Relaxed structures: amorphous Al40Hf38Y22 oxide

A learned potential made each cell by melting and quenching, and DFT then relaxed it at 0 K.

A cell of the glass, with its volume free (Al14Hf14O61Y8), relaxed in r2SCAN+rVV10:
97
Lattice="10.6481 0 0 0 10.6481 0 0 0 10.6481" pbc="T T T"
O 10.306 2.169 0.099
O 3.712 2.864 0.1
O 6.356 3.133 0.083
Hf 1.69 3.089 0.403
O 6.61 6.692 0.388
O 9.142 4.677 0.457
O 2.37 6.515 0.628
O 9.365 7.389 0.611
O 3.352 10.163 1.127
O 7.301 9.272 1.271
O 0.841 4.628 1.605
O 4.833 4.939 1.558
Hf 4.963 2.931 1.696
Hf 7.769 0.493 1.798
O 1.58 1.618 1.786
O 4.465 7.528 1.754
Al 8.829 8.518 1.828
Y 1.15 10.165 1.854
O 5.72 0.905 2.034
O 9.584 10.154 2.122
O 8.18 2.714 2.237
Hf 2.844 5.601 2.332
Hf 6.052 6.344 2.304
Al 3.88 9.015 2.318
O 3.025 3.513 2.416
Hf 9.571 4.364 2.449
O 7.786 5.443 2.819
O 2.288 8.796 3.15
O 9.059 8.091 3.511
Hf 1.91 2.261 3.69
O 10.605 2.962 3.746
Al 5.315 0.536 3.816
O 5.595 2.65 3.801
O 4.274 6.016 3.832
O 4.715 9.423 3.838
O 7.721 0.714 3.874
Al 7.343 2.485 3.867
O 1.01 0.363 3.987
O 6.596 7.343 4.014
O 3.539 0.983 4.127
O 9.848 5.563 4.052
O 1.803 5.685 4.071
Al 8.333 6.604 4.218
Y 9.637 10.077 4.59
Hf 2.55 9.878 4.809
O 8.066 3.449 5.107
O 2.923 3.489 5.076
Al 3.229 5.253 5.136
Al 9.739 2.961 5.269
Al 0.48 5.609 5.304
Hf 5.084 7.572 5.333
O 5.749 0.493 5.561
O 3.145 8.162 5.753
O 9.585 1.376 5.976
O 8.055 6.362 5.998
O 0.853 9.512 6.037
Y 4.378 2.184 6.112
O 0.023 7.094 6.119
O 8.455 9.229 6.204
O 10.541 4.141 6.252
O 4.654 5.757 6.273
Al 6.841 10.035 6.429
O 2.154 1.272 6.494
O 2.103 5.56 6.587
O 5.866 8.63 6.741
Y 7.576 4.528 7.119
Al 1.173 0.055 7.293
Hf 1.68 7.709 7.264
O 6.019 3.042 7.363
Hf 9.02 7.566 7.372
Al 8.85 1.255 7.586
Y 1.409 3.247 7.606
O 7.38 0.367 7.786
O 3.495 3.571 7.798
Al 3.729 5.394 7.766
O 2.284 9.602 8.123
O 10.35 0.524 8.231
O 8.683 2.865 8.37
O 2.984 6.815 8.541
O 0.115 7.559 8.574
O 8.455 5.921 8.659
O 5.029 5.152 9.01
O 7.924 8.376 8.998
O 4.712 0.993 9.05
Hf 5.044 3.059 9.137
O 1.84 1.626 9.39
O 1.166 4.297 9.479
Y 6.592 9.995 9.59
O 4.646 9.015 9.711
Al 0.309 0.816 9.842
Hf 3.22 10.43 9.75
Al 8.042 6.95 10.086
Y 4.41 6.918 10.236
Y 0.423 6.162 10.323
Hf 8.435 2.976 10.379
O 1.04 10.027 10.414
O 7.944 0.961 10.521

A cell of the glass, with its volume free (Al16Hf14O64Y8), relaxed in r2SCAN+rVV10:
102
Lattice="10.6475 0 0 0 10.6475 0 0 0 10.6475" pbc="T T T"
O 1.383 6.879 0.091
O 7.927 2.677 0.298
Y 10.219 3.004 0.256
Hf 5.549 3.274 0.329
O 4.587 5.222 0.359
Hf 10.133 6.991 0.402
O 3.643 2.86 0.51
O 6.434 6.87 0.51
Y 7.527 8.853 0.5
O 1.322 1.537 0.702
Y 2.507 4.876 0.892
O 5.954 1.168 1.278
Hf 4.626 7.442 1.291
Hf 0.543 10.416 1.305
O 9.738 8.911 1.44
O 5.177 9.405 1.363
Al 7.953 1.22 1.471
O 2.169 9.199 1.646
O 9.194 5.449 1.66
O 9.774 1.175 1.779
Hf 7.209 5.675 2.044
O 6.166 3.879 2.113
O 7.605 10.225 2.294
O 0.76 4.216 2.395
O 3.028 6.838 2.573
O 7.683 7.646 2.615
Al 5.868 10.398 2.776
O 3.484 4.142 2.909
O 5.38 6.381 2.924
O 0.15 7.068 2.937
O 7.947 2.155 3.099
Al 10.227 5.403 3.086
Al 6.267 2.616 3.327
Hf 1.732 8.226 3.423
Hf 9.004 9.018 3.429
O 0.417 9.856 3.587
Al 1.959 3.812 3.674
Al 3.858 5.651 3.709
O 5.527 1.103 3.861
O 7.686 5.36 3.912
Y 10.014 1.52 4.075
O 5.739 9.167 4.126
O 1.531 2.332 4.408
O 9.948 4.828 4.743
O 2.071 5.279 4.704
O 8.693 10.557 4.678
Y 6.596 7.117 4.776
O 6.433 3.346 4.917
O 3.054 9.074 4.918
O 8.68 7.874 5.078
Al 8.133 4.22 5.188
O 4.623 5.805 5.306
O 1.089 7.626 5.531
Al 4.702 9.521 5.502
Y 7.139 1.106 5.648
O 8.914 2.655 5.673
Al 1.875 2.086 6.129
Hf 0.562 5.74 6.081
O 0.345 0.973 6.277
Hf 1.461 9.711 6.309
O 3.67 2.967 6.366
Hf 5.338 4.219 6.484
O 7.248 5.185 6.484
O 5.342 0.108 6.584
O 2.776 0.596 6.634
O 5.304 8.19 6.622
Al 9.187 8.128 6.722
O 0.755 3.353 6.989
Y 3.459 6.909 6.97
Al 9.872 2.21 7.246
O 9.601 6.452 7.195
O 10.444 9.208 7.307
O 6.135 2.546 7.373
O 8.388 0.913 7.549
O 7.931 9.037 7.525
O 1.848 5.556 7.638
Hf 4.351 1.474 7.694
O 2.507 8.753 7.708
O 4.598 5.345 8.027
O 8.758 3.545 8.105
Al 6.352 8.564 8.067
Al 1.753 3.932 8.36
Hf 8.195 5.473 8.427
O 6.681 6.906 8.629
O 2.728 2.438 8.653
Hf 9.443 10.182 8.861
Hf 7.602 2.114 8.979
O 10.087 1.641 9.063
O 5.575 1.645 9.517
O 5.958 9.526 9.475
O 6.585 4.435 9.563
Al 5.415 5.985 9.554
O 9.12 8.208 9.755
O 9.503 5.487 9.886
Y 2.387 8.769 9.855
O 3.514 0.194 9.956
O 1.254 4.039 10.012
O 4.133 7.42 9.961
O 0.521 9.921 10.008
O 8.107 0.249 10.285
Al 2.659 1.738 10.291
Al 5.224 0.11 10.537

A cell of the glass, with its volume free (Al14Hf14O61Y8), relaxed in r2SCAN+rVV10:
97
Lattice="10.4112 0 0 0 10.4112 0 0 0 10.4112" pbc="T T T"
O 3.461 0.127 0.325
O 3.28 7.154 0.298
O 5.602 8.926 0.289
O 7.763 2.36 0.416
O 9.942 0.663 0.466
Al 9.503 2.342 0.543
O 5.481 5.568 0.5
O 5.323 2.607 0.673
O 10.085 8.687 0.808
O 8.413 5.819 1.038
O 1.702 2.108 1.086
O 3.163 4.424 1.11
Hf 6.563 7.207 1.091
Al 8.75 9.879 1.349
Y 1.411 10.281 1.261
O 0.775 5.738 1.356
Al 6.699 1.757 1.796
Hf 9.821 7.109 2.041
Hf 4.459 9.68 1.966
O 9.697 3.253 2.071
Hf 1.336 3.791 2.088
Hf 5.017 4.278 2.116
Hf 2.494 6.641 2.138
O 8.053 8.365 2.196
O 2.732 8.652 2.3
O 8.093 0.688 2.476
O 5.586 0.737 2.791
O 6.683 3.206 2.779
O 5.551 8.193 2.867
Hf 8.226 4.457 2.996
O 6.543 5.704 2.977
O 4.136 5.969 3.036
O 0.303 10.209 3.136
O 0.897 7.482 3.394
O 3.322 0.18 3.593
O 4.099 3.1 3.6
O 1.897 5.111 3.55
O 9.124 6.075 3.626
O 1.237 2.776 3.88
Y 9.871 1.556 4.034
Y 7.244 9.468 4.047
Al 4.349 1.41 4.302
Hf 5.384 6.546 4.526
Y 1.856 9.231 4.473
O 8.696 3.568 4.746
Hf 2.598 3.846 4.98
Y 0.084 6.417 5.265
O 8.728 8.32 5.312
O 8.38 0.612 5.419
O 5.451 0.368 5.485
O 3.668 7.687 5.513
O 6.073 8.206 5.495
O 4.216 5.041 5.619
O 3.245 2.038 5.749
O 0.776 0.48 5.773
O 6.615 5.547 6.027
O 1.804 5.319 6.237
Al 4.701 9.145 6.315
O 0.807 8.17 6.429
Hf 9.644 9.617 6.564
Al 2.239 0.963 6.747
Hf 8.299 4.105 6.681
Al 3.172 6.394 6.694
Hf 6.926 1.089 6.799
O 6.299 3.112 6.785
O 9.047 5.929 6.77
O 3.183 9.91 6.913
Al 5.323 4.606 7.011
O 10.348 3.607 7.175
Y 7.418 7.425 7.164
O 7.545 9.71 7.481
O 8.316 2.272 7.835
O 4.646 6.089 7.807
O 5.307 8.82 8.003
O 9.936 0.399 8.195
O 1.755 1.754 8.227
Al 10.264 2.092 8.17
O 2.426 6.999 8.229
O 9.468 8.325 8.226
Al 0.721 7.614 8.311
Al 0.602 4.504 8.611
O 6.024 0.986 8.727
O 4.795 3.778 8.725
O 7.672 4.608 8.761
O 2.251 4.353 9.087
O 10.29 6.049 9.086
Al 6.548 9.624 9.149
Y 3.397 8.908 9.166
Hf 6.569 2.897 9.279
O 1.207 9.082 9.349
O 7.355 7.21 9.542
Al 9.78 9.618 9.506
O 10.233 3.2 9.64
Hf 3.742 5.567 9.58
Al 8.551 5.889 9.637
Y 3.19 2.368 9.917
O 8.011 9.806 10.137

A cell of the glass, with its volume free (Al14Hf14O61Y8), relaxed in r2SCAN+rVV10:
97
Lattice="10.7078 0 0 0 10.7078 0 0 0 10.7078" pbc="T T T"
O 10.543 9.268 0.028
O 6.094 6.328 0.051
O 5.09 0.887 0.235
Hf 9.186 2.457 0.246
O 4.918 3.432 0.477
O 8.595 7.139 0.511
Y 1.2 0.284 0.596
Al 1.702 3.468 0.693
O 4.271 8.728 0.714
O 7.254 2.108 0.79
O 9.079 4.514 0.918
O 0.276 2.558 1.379
O 3.604 6.035 1.355
Al 4.91 10.255 1.437
Al 4.25 2.135 1.473
O 0.917 5.048 1.547
O 9.317 0.646 1.591
Y 8.975 9.094 1.59
O 3.444 0.567 1.932
Y 7.279 5.902 2
O 2.821 3.178 2.083
Al 4.042 7.666 2.143
O 6.643 10.131 2.246
Al 10.179 4.186 2.343
Al 2.282 5.728 2.469
Hf 7.447 1.319 2.609
O 8.912 2.788 2.735
O 5.533 7.095 2.846
O 5.412 2.1 2.879
O 2.363 7.471 2.86
O 1.174 0.428 3.011
Al 10.397 1.487 2.985
O 4.374 9.369 3.126
O 10.417 8.339 3.2
O 7.951 7.734 3.346
O 9.553 5.493 3.496
Al 2.048 3.239 3.696
O 6.836 4.507 3.654
O 0.297 3.128 3.801
Hf 3.034 0.195 3.915
Hf 6.212 8.721 3.91
O 2.284 4.939 4.04
Al 1.246 8.217 3.966
O 9.399 0.509 4.115
Al 5.863 3.189 4.206
Al 9.454 7.152 4.169
O 7.201 2.044 4.656
O 2.775 2.078 4.735
Y 8.695 3.826 4.758
O 2.317 9.228 4.937
O 7.025 10.103 5.145
O 0.583 7.195 5.272
O 4.341 0.358 5.589
O 5.218 8.36 5.633
O 5.012 3.563 5.665
Hf 8.398 0.72 5.756
O 8.913 7.197 5.915
Al 3.513 8.323 5.972
Y 1.639 5.36 6.185
O 3.338 6.627 6.22
O 9.13 2.401 6.45
Hf 3.926 2.084 6.565
O 7.892 4.719 6.572
Y 4.989 5.408 7.094
Hf 10.531 7.933 7.096
Y 5.846 10.046 7.077
O 0.33 3.914 7.18
Al 8.084 6.339 7.229
O 3.007 3.898 7.326
O 3.304 9.256 7.484
O 2.235 1.358 7.627
O 8.103 10.571 7.583
O 0.366 9.783 7.665
O 6.556 6.865 7.806
O 5.283 1.409 7.973
Hf 9.134 3.712 7.978
O 0.743 6.604 8.079
Al 1.999 10.383 8.064
O 8.986 8.048 8.406
Hf 1.621 3.121 8.626
O 8.766 5.602 8.735
O 5.372 4.125 8.839
O 3.878 6.618 8.964
O 5.674 8.971 9.026
O 7.947 2.653 9.201
Hf 9.374 10.055 9.182
Hf 3.838 8.519 9.439
O 10.505 3.702 9.639
O 10.204 1.078 9.741
Hf 5.976 2.337 9.737
Hf 7.221 7.639 9.661
O 2.368 9.937 9.72
O 2.365 4.502 10.047
O 2.112 2.056 10.337
Hf 4.374 5.198 10.338
Y 10.267 5.953 10.262
O 7.845 9.511 10.335

A cell of the glass, with its volume free (Al16Hf14O64Y8), relaxed in r2SCAN+rVV10:
102
Lattice="10.636 0 0 0 10.636 0 0 0 10.636" pbc="T T T"
O 9.623 1.956 0.094
O 0.609 5.789 0.064
Al 8.576 8.126 0.195
Al 3.212 0.214 0.331
Al 3.276 3.662 0.292
O 6.853 8.564 0.367
O 3.671 5.436 0.462
O 1.479 1.098 0.567
O 6.488 1.906 0.734
Al 8.073 2.716 0.696
Al 9.667 5.751 0.915
O 3.824 2.051 0.961
O 8.359 4.345 1.524
O 5.858 6.24 1.517
O 4.102 8.085 1.514
Y 10.083 0.324 1.618
O 2.134 3.678 1.631
O 9.423 7.398 1.586
Al 4.009 6.332 1.943
O 3.624 0.001 2.1
Hf 6.015 8.419 2.218
Hf 5.388 1.499 2.387
O 2.254 6.682 2.371
Hf 2.221 1.734 2.469
O 8.434 1.81 2.491
Al 1.581 5.064 2.524
O 10.482 5.133 2.542
O 6.445 10.338 2.66
O 5.544 3.596 2.798
O 0.34 2.218 2.889
Hf 6.671 5.294 3.131
O 1.222 10.519 3.119
Hf 9.494 3.406 3.243
O 7.29 7.324 3.286
Y 2.835 8.939 3.374
O 4.391 5.591 3.528
O 9.258 9.655 3.53
Y 9.461 7.342 3.728
O 3.773 2.022 3.763
Al 4.099 3.794 4.005
O 2.284 4.225 3.993
O 8.442 5.033 4.142
O 4.821 8.12 4.104
Hf 7.702 0.301 4.274
O 6.355 1.755 4.32
O 0.881 8.289 4.635
Hf 0.197 10.219 4.896
Al 4.6 6.577 5.048
O 6.136 5.542 5.127
O 10.024 3.462 5.231
O 9.374 0.902 5.341
O 3.596 10.056 5.324
O 0.376 5.79 5.381
Al 1.836 4.857 5.522
O 6.539 9.996 5.519
Al 9.366 5.109 5.684
O 4.374 3.59 5.795
Al 5.033 9.097 5.848
O 1.367 0.873 5.904
Y 4.859 1.312 5.911
O 2.943 6.202 5.877
O 8.998 6.95 6.025
O 4.953 7.489 6.541
Hf 0.777 7.502 6.58
Hf 0.071 2.162 6.665
O 1.617 3.658 6.801
Hf 6.21 4.481 6.794
O 10.581 9.326 6.896
O 8.415 4.526 7.088
O 6.176 2.591 7.465
O 4.864 9.905 7.526
O 2.373 8.11 7.633
O 8.972 1.837 7.666
Al 3.7 6.799 7.655
O 4.6 5.17 7.764
Y 2.47 10.353 7.769
O 3.714 1.664 7.934
Hf 3.308 3.627 7.966
Hf 8.499 6.776 8.009
O 10.551 6.389 8.094
O 6.767 5.918 8.157
Al 8.662 3.348 8.436
O 0.696 1.089 8.481
O 7.833 8.574 8.475
O 2.414 5.715 8.594
Y 9.183 10.46 8.553
O 10.347 3.696 8.873
O 7.085 0.33 9.023
Al 0.8 5.113 9.092
Hf 5.88 9.272 9.128
O 4.567 7.48 9.254
Hf 5.793 1.823 9.397
O 2.013 3.374 9.636
O 7.464 3.402 9.7
O 4.633 3.567 9.697
Al 0.609 2.195 9.889
Y 5.718 5.565 10.003
O 2.438 9.568 10.004
O 4.798 0.097 10.113
O 8.605 6.44 10.107
Y 2.511 7.418 10.321
O 9.518 9.594 10.57
